Relaxed point defects in MgSnAu2O4 (P2/m)

Each is one defect in a periodic cell, named by the atoms that it adds and removes. Nearby atoms may have rearranged, and its site needn't be the most stable one. Unless it was free, the lattice is the bulk crystal's, which may come from another functional.

O in place of one Sn atom (Au16Mg8O33Sn7, charge -3, atomic moments summing to 0.9 μB), loosely relaxed in r2SCAN:
64
Lattice="-3.5781 6.3852 -6.1342 -3.5781 -6.3852 -6.1342 -10.8893 0 0.0923" pbc="T T T"
Mg -17.947 0.03 -12.085
O -10.719 -0.015 -11.212
O -16.327 -0.295 -10.983
Au -8.069 -1.595 -9.158
Au -10.794 -0.005 -9.157
Au -8.039 1.595 -9.185
Au -10.787 -3.161 -9.141
Au -13.522 -1.61 -9.123
Au -5.336 -0.095 -9.126
Au -13.428 1.579 -9.122
O -14.185 -4.763 -7.465
O -10.682 -3.003 -7.169
O -8.044 -4.787 -7.119
O -5.423 -3.163 -7.135
O -13.526 -1.614 -7.059
O -8.039 -1.576 -7.093
O -10.855 -0.005 -7.111
O -5.357 0.017 -7.082
O -8.015 1.597 -7.129
O -10.858 3.208 -7.11
O -5.355 3.178 -7.085
O -13.526 4.813 -7.056
O -8.033 4.771 -7.096
O -13.55 1.594 -7.039
O -13.074 -4.796 -6.525
Sn -6.286 -4.788 -6.124
Sn -11.705 -1.707 -6.058
Sn -6.279 -1.591 -6.089
Mg -9.009 -0.027 -6.132
Sn -11.731 1.599 -6.113
Sn -6.266 1.596 -6.077
Mg -9.008 3.221 -6.138
Sn -6.274 4.784 -6.088
Sn -11.706 4.908 -6.061
Mg -9.071 -6.318 -6.033
Mg -9.08 -3.262 -6.031
Mg -14.366 -3.227 -5.951
Mg -14.407 -0.022 -6.023
Mg -14.407 3.214 -6.026
O -9.868 1.602 -5.232
O -4.524 -4.79 -5.11
O -7.143 -3.179 -5.075
O -4.505 -1.586 -5.097
O -12.579 0.02 -5.052
O -7.183 0.019 -5.072
O -4.477 1.596 -5.093
O -12.583 3.169 -5.053
O -7.185 3.172 -5.074
O -4.507 4.774 -5.094
O -9.902 -1.556 -5.048
O -9.903 4.751 -5.045
O -9.616 -4.796 -4.936
O -12.743 -2.901 -4.852
Au -10.076 1.627 -3.231
Au -1.804 3.203 -3.079
Au -7.222 -3.189 -3.022
Au -1.751 -3.095 -2.995
Au -9.924 -1.57 -2.987
Au -4.475 -1.599 -3.029
Au -12.675 -0.009 -2.987
Au -7.186 -0.043 -3.004
Au -4.474 1.601 -3.033
O -7.09 -0.187 -1.032
O -1.834 -0.026 -1

Mg in place of one O atom (Au16Mg9O31Sn8, charge +2), relaxed in r2SCAN:
64
Lattice="-3.5781 6.3852 -6.1342 -3.5781 -6.3852 -6.1342 -10.8893 0 0.0923" pbc="T T T"
O -10.706 -0.003 -11.192
Mg -7.295 -0.005 -10.609
Au -15.72 0.005 -9.834
Au -16.228 -3.209 -9.084
Au -8.173 -1.847 -9.057
Au -13.444 -1.6 -9.116
Au -10.746 -0.002 -9.139
Au -13.44 1.599 -9.121
Au -8.17 1.837 -9.064
Au -16.232 3.209 -9.086
O -5.418 -0.001 -7.22
O -8.068 -4.794 -7.103
O -10.852 -3.227 -7.059
O -5.374 -3.203 -7.133
O -13.503 -1.602 -7.068
O -10.812 -0.002 -7.087
O -13.497 1.605 -7.072
O -8.085 1.622 -7.051
O -10.848 3.23 -7.055
O -5.376 3.207 -7.136
O -8.068 4.796 -7.103
O -13.463 -4.744 -7.026
O -8.086 -1.623 -7.045
O -13.459 4.745 -7.022
Sn -6.3 -4.764 -6.094
Mg -8.988 -3.193 -6.061
Sn -11.722 -1.594 -6.068
Sn -6.252 -1.558 -6.129
Mg -14.473 0.001 -6.112
Sn -11.718 1.591 -6.07
Sn -6.253 1.557 -6.134
Mg -8.988 3.191 -6.064
Sn -6.299 4.762 -6.093
Mg -14.446 -3.163 -6.008
Mg -8.994 -0.003 -6.036
Mg -14.445 3.161 -6.009
Sn -11.708 -4.785 -5.932
Sn -11.707 4.783 -5.924
O -9.944 -1.614 -5.057
O -4.482 -1.58 -5.107
O -12.636 -0.002 -5.057
O -9.938 1.609 -5.06
O -4.483 1.577 -5.114
O -7.148 3.166 -5.054
O -9.849 -4.776 -5.045
O -4.54 -4.704 -5.027
O -12.625 -3.153 -4.995
O -7.142 -3.17 -5.049
O -7.167 -0.001 -5.042
O -12.622 3.146 -4.993
O -4.541 4.696 -5.026
O -9.849 4.769 -5.038
Au -1.975 0.005 -3.122
Au -7.207 -3.146 -2.986
Au -9.843 -1.76 -3.017
Au -4.515 -1.556 -3.04
Au -7.242 -0.005 -2.968
Au -4.517 1.563 -3.045
Au -9.842 1.754 -3.02
Au -7.216 3.15 -2.992
Mg -10.821 -0.001 -1.346
O -1.862 0.001 -1.024
O -7.324 -0.005 -0.885
Mg -5.408 -0.001 0.041

Mg in place of one O atom (Au16Mg9O31Sn8, charge -2), loosely relaxed in r2SCAN:
64
Lattice="-3.5781 6.3852 -6.1342 -3.5781 -6.3852 -6.1342 -10.8893 0 0.0923" pbc="T T T"
Mg -7.166 -0.011 -12.232
O -10.786 -0.12 -11.311
O -16.342 -0.163 -11.042
Au -13.89 1.195 -9.595
Au -8.103 -1.468 -9.214
Au -8.209 1.576 -9.192
Au -5.355 3.178 -9.179
Au -5.411 -3.252 -9.14
Au -13.442 -1.63 -9.134
Au -5.464 -0.166 -9.091
Au -11.206 1.143 -9.142
Mg -8.799 -3.26 -7.276
O -8.061 -1.411 -7.165
O -8.024 4.595 -7.153
O -5.47 -3.257 -7.086
O -13.489 -1.643 -7.092
O -5.468 -0.121 -7.068
O -8.15 1.59 -7.129
O -5.401 3.14 -7.138
O -10.792 -3.244 -7.04
O -10.815 -0.093 -7.024
O -13.587 1.569 -7.023
O -10.86 3.242 -6.995
O -13.559 4.784 -6.964
O -13.445 -4.822 -6.942
Sn -6.386 -4.914 -6.159
Sn -6.347 1.528 -6.172
Sn -11.761 1.563 -6.182
Mg -8.96 6.125 -6.234
Mg -14.479 -3.221 -6.075
Mg -14.46 -0.029 -6.118
Mg -9.06 0 -6.056
Sn -6.289 4.722 -6.09
Sn -11.714 -1.613 -6.048
Mg -14.452 3.119 -6.039
Mg -9.053 3.114 -6.049
Sn -11.758 4.738 -5.961
Sn -11.678 -4.823 -5.755
Sn -6.394 -1.706 -5.761
O -7.699 -3.453 -5.67
O -4.368 -1.602 -5.154
O -4.551 1.557 -5.206
O -4.6 -4.828 -5.124
O -7.197 3.134 -5.065
O -4.516 4.732 -5.115
O -12.714 -3.103 -4.991
O -12.641 -0.021 -5.03
O -7.284 0.109 -5.019
O -10.007 1.579 -5.005
O -12.657 3.14 -4.964
O -9.902 4.746 -5.046
O -9.965 -1.602 -4.912
Mg -8.95 -3.224 -4.254
Au -4.549 1.344 -3.219
Au -6.745 -2.591 -3.117
Au -4.236 -1.632 -3.086
Au -12.651 0.004 -2.995
Au -7.3 3.135 -3
Au -7.343 0.125 -2.912
Au -9.959 1.61 -2.909
Au -10.062 -1.407 -2.842
O -4.551 1.207 -1.214
O -1.783 -0.064 -1.04
O -7.279 -0.014 -0.817

Mg in place of one Au atom (Au15Mg9O32Sn8, charge +1), loosely relaxed in r2SCAN:
64
Lattice="-3.5781 6.3852 -6.1342 -3.5781 -6.3852 -6.1342 -10.8893 0 0.0923" pbc="T T T"
O -10.765 -0.001 -11.206
O -16.201 -0.001 -11.08
Au -8.036 -1.588 -9.187
Au -10.811 -0.01 -9.158
Au -8.035 1.564 -9.185
Au -10.806 3.18 -9.158
Au -5.37 3.156 -9.204
Au -16.253 -3.179 -9.113
Au -13.588 -1.584 -9.13
Mg -16.242 0.009 -9.112
Au -13.585 1.566 -9.131
O -5.404 -3.19 -7.155
O -5.421 0.003 -7.237
O -5.405 3.194 -7.155
O -13.532 -4.795 -7.057
O -8.086 -4.788 -7.102
O -10.864 -3.197 -7.103
O -13.539 -1.594 -7.067
O -8.073 -1.592 -7.124
O -10.859 0.001 -7.11
O -13.539 1.595 -7.067
O -8.072 1.592 -7.125
O -10.861 3.202 -7.103
O -13.53 4.797 -7.055
O -8.088 4.789 -7.103
Sn -11.757 -4.797 -6.06
Sn -6.3 -4.785 -6.111
Mg -9.023 -3.191 -6.091
Sn -11.745 -1.599 -6.071
Sn -6.29 -1.587 -6.125
Mg -9.022 0 -6.092
Mg -3.587 0.001 -6.134
Sn -11.744 1.6 -6.072
Sn -6.291 1.588 -6.123
Mg -9.023 3.193 -6.092
Mg -3.579 3.194 -6.137
Sn -11.754 4.799 -6.057
Sn -6.301 4.786 -6.11
Mg -14.467 -3.193 -6.045
O -9.974 -4.791 -5.058
O -4.508 -4.791 -5.113
O -7.182 -3.187 -5.079
O -9.96 -1.596 -5.078
O -4.514 -1.589 -5.127
O -7.183 -0.001 -5.089
O -9.958 1.598 -5.079
O -4.516 1.589 -5.125
O -7.186 3.185 -5.079
O -9.974 4.794 -5.055
O -4.508 4.79 -5.115
O -12.641 -3.194 -5.027
O -12.634 -0.001 -5.038
O -12.64 3.192 -5.029
Au -9.949 -1.607 -3.001
Au -4.508 -1.602 -3.046
Au -12.677 -0.013 -2.977
Au -7.232 -0.009 -3.024
Au -9.955 1.581 -3.002
Au -4.513 1.585 -3.045
Au -7.238 3.185 -3.024
O -7.284 0.003 -0.959
O -1.834 0.002 -1.009
Mg -5.446 0.001 0.045
Mg -10.881 0.001 0.091

Au in place of one O atom (Au17Mg8O31Sn8, charge +1), loosely relaxed in r2SCAN:
64
Lattice="-3.5781 6.3852 -6.1342 -3.5781 -6.3852 -6.1342 -10.8893 0 0.0923" pbc="T T T"
Mg -7.238 0.001 -12.218
O -10.743 -0.001 -11.231
Au -14.999 -0.001 -10.07
Au -6.49 0.023 -9.454
Au -8.274 -1.83 -9.178
Au -10.79 -0.004 -9.175
Au -8.294 1.825 -9.177
Au -13.325 -1.823 -9.132
Au -13.315 1.817 -9.143
O -8.071 -4.778 -7.164
O -5.39 -3.178 -7.175
O -5.409 0 -7.178
O -5.394 3.185 -7.179
O -8.071 4.787 -7.161
O -10.839 -3.193 -7.105
O -13.479 -1.641 -7.087
O -8.102 -1.61 -7.123
O -10.83 -0.002 -7.115
O -13.47 1.646 -7.093
O -8.107 1.613 -7.124
O -10.833 3.197 -7.1
O -13.495 -4.872 -6.952
O -13.486 4.873 -6.949
Sn -6.321 -4.762 -6.151
Sn -6.265 -1.562 -6.159
Sn -6.266 1.565 -6.164
Mg -8.98 -3.142 -6.117
Sn -11.714 -1.586 -6.052
Mg -14.46 0.003 -6.125
Mg -9.007 -0.002 -6.08
Sn -11.711 1.582 -6.054
Mg -8.98 3.142 -6.112
Sn -6.318 4.766 -6.148
Sn -11.672 -4.757 -6.027
Mg -14.449 -3.188 -6.036
Mg -14.447 3.189 -6.04
Sn -11.671 4.752 -6.018
O -4.476 1.588 -5.16
O -9.761 -4.693 -5.1
O -4.582 -4.705 -5.117
O -7.16 -3.143 -5.098
O -4.477 -1.585 -5.149
O -12.639 -0.001 -5.056
O -7.189 0.002 -5.087
O -7.164 3.145 -5.104
O -9.764 4.682 -5.085
O -4.576 4.707 -5.12
O -12.608 -3.163 -5.027
O -9.947 -1.577 -5.037
O -9.944 1.572 -5.037
O -12.605 3.154 -5.024
Au -4.481 -1.557 -3.092
Au -4.477 1.564 -3.099
Au -12.667 -3.197 -2.987
Au -7.214 -3.099 -3.033
Au -12.663 0.002 -2.988
Au -7.204 -0.006 -3.013
Au -7.218 3.108 -3.04
Au -12.654 3.188 -2.982
Au -9.935 -1.529 -2.935
Au -9.928 1.514 -2.936
O -1.835 0.004 -1.014
O -7.236 -0.008 -0.933
Mg -5.377 0 -0.003

Au in place of one O atom (Au17Mg8O31Sn8, charge -1), loosely relaxed in r2SCAN:
64
Lattice="-3.5781 6.3852 -6.1342 -3.5781 -6.3852 -6.1342 -10.8893 0 0.0923" pbc="T T T"
O -10.763 0.036 -11.24
Au -16.3 0.368 -10.272
Au -13.392 -1.552 -9.158
Au -8.12 -1.579 -9.172
Au -10.776 0.054 -9.199
Au -13.534 1.617 -9.193
Au -8.022 1.555 -9.23
Au -5.273 -1.641 -8.86
O -10.819 0.067 -7.154
O -8.075 1.622 -7.165
O -5.417 3.216 -7.196
O -13.549 -4.723 -7.118
O -8.117 -4.75 -7.124
O -10.829 -3.13 -7.132
O -8.096 -1.552 -7.071
O -13.508 -1.548 -7.101
O -5.426 0.027 -7.096
O -13.56 1.598 -7.137
O -10.853 3.3 -7.111
O -8.088 4.817 -7.108
O -5.399 -3.118 -6.991
O -13.529 4.907 -7.049
Sn -6.31 -4.749 -6.172
Sn -6.29 1.604 -6.165
Mg -9.027 -6.343 -6.107
Sn -11.735 -4.694 -6.1
Mg -9.008 -3.132 -6.085
Mg -3.572 -3.135 -6.126
Sn -11.717 -1.518 -6.125
Mg -14.48 0.042 -6.081
Mg -9.017 0.049 -6.102
Sn -11.752 1.666 -6.145
Mg -14.465 3.232 -6.088
Mg -9.035 3.229 -6.142
Sn -6.315 4.791 -6.101
Sn -6.307 -1.534 -6.024
Sn -11.775 4.865 -5.897
O -4.517 -4.81 -5.154
O -12.663 3.181 -5.171
O -9.881 -4.71 -5.115
O -12.642 -3.017 -5.078
O -9.952 -1.535 -5.079
O -4.48 -1.532 -5.065
O -12.624 0.022 -5.097
O -9.952 1.638 -5.139
O -4.524 1.663 -5.136
O -7.207 3.187 -5.112
O -9.881 4.822 -5.086
O -4.533 4.801 -5.137
O -7.211 -3.173 -5.049
O -7.232 0.068 -5.044
Au -4.601 1.63 -3.066
Au -9.96 1.662 -3.058
Au -1.889 2.224 -3.132
Au -7.235 3.209 -3.056
Au -12.674 -3.223 -3.035
Au -7.238 -3.139 -3.006
Au -4.507 -1.565 -3.025
Au -9.92 -1.524 -2.995
Au -12.665 -0.349 -3.026
Au -7.263 0.033 -2.989
O -1.882 -0.051 -1.05
O -7.289 0.027 -0.944
Mg -10.962 0.055 -0.05

Au in place of one Mg atom (Au17Mg7O32Sn8, charge +1), loosely relaxed in r2SCAN:
64
Lattice="-3.5781 6.3852 -6.1342 -3.5781 -6.3852 -6.1342 -10.8893 0 0.0923" pbc="T T T"
O -10.775 -0.001 -11.226
O -15.824 -0.003 -11.008
Au -8.08 -1.557 -9.186
Au -10.808 -0.011 -9.172
Au -8.091 1.566 -9.184
Au -10.813 3.188 -9.157
Au -13.492 -1.644 -9.123
Au -13.485 1.632 -9.124
Au -16.131 -0.001 -9.024
O -8.181 -4.738 -7.128
O -10.865 -3.195 -7.098
O -5.413 -3.205 -7.141
O -13.534 -1.619 -7.057
O -8.073 -1.583 -7.108
O -10.85 -0.001 -7.118
O -5.41 0.004 -7.099
O -13.531 1.618 -7.059
O -8.076 1.588 -7.107
O -10.861 3.196 -7.101
O -5.41 3.212 -7.143
O -8.182 4.743 -7.127
O -13.492 -4.83 -7.021
O -13.488 4.829 -7.027
Sn -6.392 -4.782 -6.179
Sn -6.391 4.786 -6.182
Mg -9.023 -3.157 -6.092
Mg -3.578 -3.171 -6.135
Sn -11.743 -1.596 -6.082
Sn -6.301 -1.592 -6.096
Mg -9.021 0.001 -6.09
Sn -11.743 1.594 -6.083
Sn -6.301 1.597 -6.097
Mg -9.02 3.159 -6.088
Sn -11.652 -4.784 -5.996
Mg -14.466 0.001 -6.044
Mg -14.465 3.173 -6.044
Sn -11.652 4.783 -5.999
O -4.554 -4.828 -5.154
O -4.55 4.833 -5.159
O -9.861 -4.741 -5.052
O -7.183 -3.193 -5.078
O -9.967 -1.586 -5.074
O -4.512 -1.616 -5.121
O -12.633 -0.003 -5.082
O -7.194 0.002 -5.061
O -9.97 1.585 -5.072
O -4.509 1.621 -5.123
O -7.178 3.196 -5.081
O -9.862 4.74 -5.052
O -12.633 -3.21 -5.036
O -12.63 3.207 -5.038
Au -1.919 -0.001 -3.157
Au -1.79 -3.195 -3.069
Au -4.566 -1.635 -3.055
Au -4.56 1.641 -3.057
Au -1.79 3.191 -3.069
Au -9.958 -1.571 -2.997
Au -7.241 0.004 -3.006
Au -9.969 1.554 -2.994
Au -7.235 3.19 -3.023
O -2.222 0.005 -1.172
O -7.268 0.003 -0.952
Mg -5.443 0.001 0.045
Au -10.889 0.001 0.089

Au in place of one Mg atom (Au17Mg7O32Sn8, charge -1), loosely relaxed in r2SCAN:
64
Lattice="-3.5781 6.3852 -6.1342 -3.5781 -6.3852 -6.1342 -10.8893 0 0.0923" pbc="T T T"
Au -7.157 0.001 -12.255
O -10.783 -0.002 -11.212
O -15.834 0.001 -11.048
Au -10.813 -0.001 -9.166
Au -8.13 1.639 -9.152
Au -8.137 -1.652 -9.143
Au -13.505 -1.596 -9.14
Au -16.169 0.001 -9.059
Au -13.507 1.607 -9.14
O -5.426 -3.174 -7.158
O -5.426 3.176 -7.158
O -8.146 -4.745 -7.103
O -13.378 -4.524 -7.142
O -10.812 -3.152 -7.1
O -13.53 -1.559 -7.063
O -8.078 -1.567 -7.087
O -10.85 0.002 -7.114
O -5.42 0.001 -7.123
O -13.531 1.571 -7.061
O -8.078 1.568 -7.093
O -10.822 3.162 -7.099
O -13.397 4.563 -7.12
O -8.143 4.743 -7.103
Sn -11.695 -4.767 -6.056
Sn -6.35 -4.772 -6.131
Mg -9.022 -3.156 -6.088
Sn -11.744 -1.594 -6.085
Sn -6.299 -1.591 -6.097
Mg -9.022 0 -6.089
Sn -11.745 1.593 -6.084
Sn -6.3 1.591 -6.096
Mg -9.024 3.156 -6.092
Mg -3.58 3.162 -6.132
Sn -11.694 4.771 -6.05
Sn -6.348 4.768 -6.125
Mg -14.465 -3.162 -6.049
Mg -14.467 0 -6.045
O -9.9 -4.743 -5.077
O -4.652 -4.556 -5.056
O -7.223 -3.161 -5.083
O -9.966 -1.567 -5.086
O -4.512 -1.57 -5.12
O -12.624 -0.002 -5.06
O -7.195 -0.003 -5.064
O -9.966 1.567 -5.092
O -4.513 1.558 -5.118
O -7.232 3.151 -5.082
O -9.897 4.745 -5.078
O -12.62 -3.177 -5.022
O -12.62 3.175 -5.023
O -4.669 4.518 -5.035
Au -1.79 -3.192 -3.069
Au -1.877 0.002 -3.122
Au -7.235 -3.191 -3.024
Au -9.92 -1.634 -3.025
Au -4.54 -1.605 -3.041
Au -7.233 0.002 -3.014
Au -4.539 1.597 -3.041
Au -9.91 1.653 -3.034
Au -12.678 3.195 -2.977
Au -7.234 3.193 -3.023
O -2.205 -0.001 -1.133
O -7.261 0.002 -0.968
Mg -5.444 0 0.044

Au in place of one Sn atom (Au17Mg8O32Sn7, charge -3), loosely relaxed in r2SCAN:
64
Lattice="-3.5781 6.3852 -6.1342 -3.5781 -6.3852 -6.1342 -10.8893 0 0.0923" pbc="T T T"
Mg -18.006 0.006 -12.167
O -10.77 0 -11.223
O -16.461 -0.422 -11.003
Au -10.772 -3.068 -9.213
Au -8.09 -1.597 -9.182
Au -5.409 -0.124 -9.15
Au -10.821 0.032 -9.153
Au -13.542 1.594 -9.178
Au -8.094 1.596 -9.18
Au -10.823 3.16 -9.151
Au -13.536 -1.6 -9.136
O -10.601 -2.764 -7.268
O -8.063 -4.786 -7.12
O -5.406 -3.189 -7.138
O -13.548 -1.564 -7.082
O -8.041 -1.566 -7.108
O -5.381 0.03 -7.114
O -10.856 0.053 -7.094
O -13.544 1.599 -7.082
O -8.086 1.598 -7.113
O -10.858 3.153 -7.089
O -5.387 3.174 -7.111
O -13.552 4.758 -7.081
O -8.053 4.765 -7.104
O -13.645 -4.79 -7.048
Au -11.745 -4.785 -6.069
Sn -6.298 -4.788 -6.113
Mg -9.059 -3.196 -6.104
Sn -11.744 -1.641 -6.068
Sn -6.295 -1.587 -6.115
Mg -14.441 0.002 -6.05
Mg -9.044 0 -6.09
Sn -11.744 1.597 -6.068
Sn -6.3 1.598 -6.114
Mg -9.045 3.193 -6.087
Sn -11.745 4.835 -6.068
Sn -6.304 4.783 -6.112
Mg -14.425 -3.198 -6.034
Mg -14.445 3.195 -6.046
O -9.842 -4.784 -5.089
O -4.534 -4.788 -5.108
O -7.187 -3.19 -5.09
O -9.936 -1.561 -5.056
O -4.546 -1.569 -5.125
O -7.212 0.022 -5.116
O -9.943 1.597 -5.054
O -4.512 1.597 -5.117
O -7.218 3.166 -5.114
O -9.939 4.76 -5.055
O -4.556 4.763 -5.121
O -12.63 0.043 -5.046
O -12.633 3.142 -5.042
O -12.867 -2.794 -4.874
Au -7.192 -0.134 -3.08
Au -1.837 -3.062 -3.015
Au -9.961 -1.602 -3.001
Au -4.514 -1.597 -3.048
Au -12.67 0.03 -2.984
Au -9.953 1.589 -2.958
Au -4.512 1.595 -3.049
Au -12.67 3.159 -2.983
O -7.045 -0.394 -1.126
O -1.833 0 -1.003
Mg -5.484 0.008 0.033

Au in place of one Sn atom (Au17Mg8O32Sn7, charge -1), loosely relaxed in r2SCAN:
64
Lattice="-3.5781 6.3852 -6.1342 -3.5781 -6.3852 -6.1342 -10.8893 0 0.0923" pbc="T T T"
Mg -18.018 -0.003 -12.162
O -10.774 0.002 -11.217
O -16.29 -0.174 -11.112
Au -10.798 -3.137 -9.168
Au -8.09 -1.596 -9.181
Au -5.382 -0.055 -9.195
Au -10.819 0.018 -9.155
Au -13.57 1.593 -9.173
Au -8.084 1.597 -9.181
Au -10.823 3.171 -9.158
Au -13.536 -1.597 -9.136
O -10.777 -3.015 -7.158
O -8.081 -4.789 -7.109
O -5.403 -3.192 -7.146
O -13.542 -1.569 -7.072
O -8.073 -1.586 -7.109
O -10.85 0.029 -7.098
O -5.407 0.011 -7.143
O -13.532 1.598 -7.085
O -8.086 1.597 -7.105
O -10.849 3.162 -7.099
O -5.403 3.188 -7.133
O -13.542 4.769 -7.07
O -8.064 4.775 -7.105
O -13.537 -4.781 -7.037
Au -11.744 -4.788 -6.069
Sn -6.3 -4.787 -6.115
Mg -9.049 -3.187 -6.107
Sn -11.749 -1.592 -6.062
Sn -6.302 -1.593 -6.119
Mg -14.462 0.006 -6.055
Mg -9.03 0.004 -6.082
Sn -11.745 1.597 -6.067
Sn -6.3 1.597 -6.114
Mg -14.459 3.191 -6.054
Mg -9.026 3.189 -6.081
Sn -11.741 4.787 -6.073
Sn -6.297 4.787 -6.109
Mg -14.443 -3.179 -6.026
O -9.951 -4.795 -5.1
O -4.519 -4.786 -5.121
O -7.199 -3.195 -5.088
O -9.947 -1.575 -5.066
O -4.535 -1.58 -5.124
O -7.196 0.006 -5.095
O -9.957 1.596 -5.052
O -4.514 1.597 -5.124
O -7.193 3.183 -5.086
O -9.947 4.763 -5.065
O -4.526 4.78 -5.12
O -12.739 -2.984 -4.957
O -12.64 0.032 -5.035
O -12.639 3.166 -5.037
Au -1.816 -3.111 -3.047
Au -9.955 -1.596 -3.001
Au -4.511 -1.595 -3.047
Au -7.207 -0.082 -3.047
Au -12.666 0.023 -2.977
Au -9.921 1.6 -2.964
Au -4.516 1.597 -3.048
Au -12.671 3.177 -2.981
O -7.172 -0.207 -1.045
O -1.823 0.004 -1.006
Mg -5.467 -0.01 0.024

Au in place of one Sn atom (Au17Mg8O32Sn7, charge -2, atomic moments summing to 0.9 μB), loosely relaxed in r2SCAN:
64
Lattice="-3.5781 6.3852 -6.1342 -3.5781 -6.3852 -6.1342 -10.8893 0 0.0923" pbc="T T T"
O -10.772 -0.001 -11.226
O -16.413 -0.341 -11.033
Au -10.779 -3.085 -9.205
Au -8.09 -1.597 -9.182
Au -5.401 -0.109 -9.158
Au -10.811 0.032 -9.16
Au -13.532 1.597 -9.168
Au -8.091 1.593 -9.179
Au -10.82 3.185 -9.15
Au -13.536 -1.597 -9.136
O -10.654 -2.849 -7.237
O -13.628 -4.804 -7.058
O -8.069 -4.783 -7.117
O -5.405 -3.189 -7.136
O -13.54 -1.57 -7.075
O -8.042 -1.564 -7.103
O -5.389 0.018 -7.116
O -10.842 0.058 -7.101
O -13.536 1.594 -7.078
O -8.085 1.597 -7.106
O -10.86 3.178 -7.09
O -5.409 3.181 -7.147
O -13.55 4.751 -7.078
O -8.082 4.781 -7.107
Mg -9.059 -6.371 -6.088
Au -11.744 -4.787 -6.068
Sn -6.3 -4.788 -6.114
Mg -9.045 -3.181 -6.104
Sn -11.728 -1.604 -6.09
Sn -6.288 -1.59 -6.103
Mg -14.447 0.002 -6.052
Mg -9.026 0.006 -6.079
Sn -11.744 1.597 -6.068
Sn -6.3 1.597 -6.114
Mg -14.462 3.188 -6.057
Mg -9.041 3.194 -6.085
Sn -6.311 4.785 -6.125
Mg -14.428 -3.204 -6.048
Sn -11.76 4.799 -6.045
Mg -14.443 6.376 -6.033
O -9.859 -4.771 -5.079
O -4.53 -4.792 -5.112
O -7.183 -3.188 -5.082
O -9.938 -1.556 -5.058
O -4.517 -1.587 -5.122
O -7.19 0.014 -5.081
O -9.951 1.602 -5.059
O -4.514 1.598 -5.123
O -7.21 3.177 -5.112
O -9.947 4.765 -5.062
O -4.556 4.759 -5.127
O -12.729 -2.988 -4.978
O -12.628 0.017 -5.046
O -12.646 3.138 -5.035
Au -1.804 -3.135 -3.068
Au -4.513 1.599 -3.05
Au -1.791 3.16 -3.068
Au -9.957 -1.597 -3.001
Au -4.513 -1.597 -3.048
Au -7.222 -0.057 -3.026
Au -12.673 0.009 -2.986
Au -9.962 1.595 -2.969
O -7.181 -0.202 -1.023
O -1.838 -0.002 -1.011

Sn in place of one O atom (Au16Mg8O31Sn9, charge +2), loosely relaxed in r2SCAN:
64
Lattice="-3.5781 6.3852 -6.1342 -3.5781 -6.3852 -6.1342 -10.8893 0 0.0923" pbc="T T T"
O -10.781 -0.046 -11.272
O -16.321 -0.121 -11.175
Au -13.597 0.755 -10.292
Au -13.47 -1.739 -9.158
Au -8.075 -1.553 -9.208
Au -10.862 0.01 -9.206
Au -5.4 -0.049 -9.221
Au -8.067 1.582 -9.2
Au -10.713 3.174 -9.154
Au -16.226 -3.199 -9.071
Au -16.238 3.2 -9.101
Sn -13.443 2.743 -8.707
O -8.011 -1.541 -7.162
O -5.356 0.009 -7.17
O -8.008 4.667 -7.19
O -8.122 -4.775 -7.072
O -10.805 -3.203 -7.094
O -5.404 -3.218 -7.134
O -13.507 -1.609 -7.102
O -10.877 0.045 -7.143
O -8.047 1.586 -7.136
O -10.835 3.158 -7.093
O -5.341 3.165 -7.139
O -13.515 4.73 -7.083
O -13.468 -4.782 -7.043
O -13.505 1.694 -6.934
Mg -8.942 -3.065 -6.266
Mg -8.985 0.015 -6.166
Sn -6.303 -4.797 -6.093
Sn -11.726 -1.596 -6.114
Sn -6.247 -1.59 -6.133
Mg -14.437 0.003 -6.051
Sn -6.271 1.578 -6.126
Mg -8.974 3.137 -6.115
Sn -11.732 4.768 -6.063
Sn -6.266 4.754 -6.128
Sn -11.703 -4.815 -6.002
Mg -14.442 -3.21 -6.046
Sn -11.7 1.584 -5.972
Mg -3.578 3.176 -5.883
O -4.467 -1.601 -5.155
O -9.919 -1.542 -5.167
O -4.512 -4.802 -5.126
O -7.185 -3.176 -5.092
O -7.159 -0.016 -5.108
O -4.52 1.555 -5.076
O -7.154 3.17 -5.087
O -9.909 4.693 -5.112
O -4.514 4.802 -5.121
O -12.637 -3.137 -5.013
O -12.615 -0.028 -5.03
O -9.894 1.58 -5.05
O -12.574 3.197 -4.969
Au -4.457 -1.658 -3.111
Au -9.967 -1.087 -3.075
Au -7.186 -0.045 -3.062
Au -1.831 0.002 -3.074
Au -4.533 1.581 -3.019
Au -9.882 1.691 -2.976
Au -7.165 3.17 -3.025
O -7.255 -0.073 -1.021
O -1.846 -0.001 -1.028
Mg -5.35 -0.141 -0.301
Mg -10.898 -0.004 0.065
